Relaxed point defects in ErHf3N4 (Pm-3m)

Each is one defect in a periodic cell, named by the atoms that it adds and removes. Nearby atoms may have rearranged, and its site needn't be the most stable one. Unless it was free, the lattice is the bulk crystal's, which may come from another functional.

One N vacancy (Er9Hf27N35), relaxed in r2SCAN:
71
Lattice="0 -4.5867 -9.1735 -9.1735 0 4.5867 -4.5867 9.1735 0" pbc="T T T"
Hf -4.615 -2.295 -6.868
N -2.3 -2.291 -6.878
Hf -6.886 -0.011 -6.866
N -4.586 0.009 -6.879
Hf -2.281 -0.028 -6.879
N -6.885 2.299 -6.875
Hf -4.576 2.307 -6.874
N -9.158 4.58 -6.878
Hf -6.862 4.609 -6.887
N -4.615 4.555 -6.879
Er -9.159 -4.579 -4.577
N -9.205 -2.295 -4.615
Hf -6.885 -2.292 -4.595
N -4.555 -2.295 -4.616
Hf -2.293 -2.293 -4.587
Er -9.165 -0.01 -4.572
N -6.881 0.028 -4.618
Er -4.596 -0.014 -4.579
N -2.291 0.015 -4.58
Hf -11.465 2.306 -4.559
N -9.167 2.295 -4.602
Hf -6.873 2.275 -4.564
N -4.587 2.293 -4.587
N -11.465 4.558 -4.619
Er -9.185 4.598 -4.575
N -6.882 4.571 -4.593
Er -4.577 4.601 -4.595
N -4.619 6.882 -4.558
Hf -9.181 -2.298 -2.295
Hf -4.579 -2.289 -2.292
N -9.202 0.032 -2.292
Hf -6.879 0.008 -2.298
N -4.559 0.031 -2.295
Hf -2.311 -0.022 -2.286
N -11.465 2.287 -2.295
Hf -9.173 2.293 -2.293
N -6.882 2.3 -2.291
Hf -4.598 2.279 -2.299
N -2.288 2.288 -2.299
Hf -11.468 4.579 -2.289
N -9.145 4.555 -2.295
Hf -6.893 4.615 -2.295
N -4.588 4.578 -2.294
N -6.874 6.878 -2.295
Hf -4.559 6.882 -2.306
Er -9.162 -0.011 -0.011
N -6.882 0.029 0.032
Er -4.601 -0.008 -0.01
N -2.293 0 0
Hf -11.474 2.311 -0.022
N -9.18 2.291 0.015
Hf -6.882 2.281 -0.028
N -4.578 2.293 0.001
Hf -2.279 2.288 0.011
N -11.466 4.559 0.031
Er -9.181 4.596 -0.014
N -6.881 4.586 0.009
Er -4.587 4.587 0
Hf -11.462 6.879 0.008
N -9.142 6.881 0.028
Hf -6.894 6.886 -0.011
N -4.596 6.881 -0.001
N -9.189 0.006 2.291
Hf -6.88 0 2.293
Hf -9.151 2.3 2.311
N -6.878 2.292 2.287
Hf -11.461 4.598 2.279
N -9.173 4.587 2.293
N -11.469 6.882 2.3
Hf -9.196 6.873 2.275
N -11.466 4.588 4.578
